Relaxed point defects in Y2Ir5B2 (R-3m)

Each is one defect in a periodic cell, named by the atoms that it adds and removes. Nearby atoms may have rearranged, and its site needn't be the most stable one. Unless it was free, the lattice is the bulk crystal's, which may come from another functional.

One Y vacancy (B12Ir30Y11), relaxed in r2SCAN:
53
Lattice="0 9.4096 0 8.149 -4.7048 0 0 3.1365 -10.535" pbc="T T T"
Ir 6.795 0.781 -10.509
Ir 2.702 3.136 -10.516
Ir 1.354 5.486 -10.509
Ir 6.789 5.496 -10.521
Ir 5.446 7.841 -10.516
Ir 0 7.853 -10.533
Ir 1.36 10.201 -10.521
B 5.468 -0.024 -8.96
B 2.742 1.551 -8.984
Y 5.437 3.142 -8.965
B 2.681 4.681 -8.96
B 0 6.309 -8.988
B 5.407 6.256 -8.984
Y 2.712 7.846 -8.965
B 0 9.461 -8.962
Y 0 3.143 -8.674
Ir 4.073 0.789 -7.511
Ir 6.788 0.872 -7.497
Ir 2.789 3.1 -7.498
Ir 4.076 5.494 -7.511
Ir 6.725 5.451 -7.494
Ir 1.361 5.576 -7.497
Ir 0 7.847 -7.509
Ir 5.36 7.804 -7.498
Ir 1.424 10.156 -7.494
Y 5.428 3.135 -5.667
Y 2.721 7.84 -5.667
Ir 2.845 1.495 -5.265
Ir 5.304 6.199 -5.265
Ir 0 6.412 -5.269
Y 5.887 -0.263 -4.927
Y 2.262 4.442 -4.927
Y 0 9.892 -4.895
Ir 6.783 -2.367 -2.978
Ir 2.699 0.024 -3.028
Ir 1.366 2.338 -2.978
Ir 4.045 2.345 -3.042
Ir 6.814 2.353 -3.036
Ir 0 4.734 -2.994
Ir 5.45 4.729 -3.028
Ir 4.104 7.05 -3.042
Ir 1.335 7.058 -3.036
Y 5.391 0.03 -1.612
B 5.419 3.133 -1.558
Y 2.758 4.735 -1.612
B 2.73 7.838 -1.558
B 2.717 1.561 -1.539
B 0 3.155 -1.549
B 0 6.294 -1.544
B 5.432 6.266 -1.539
Y 0 9.372 -1.512
Ir 4.082 -2.346 -0.006
Ir 4.066 2.359 -0.006
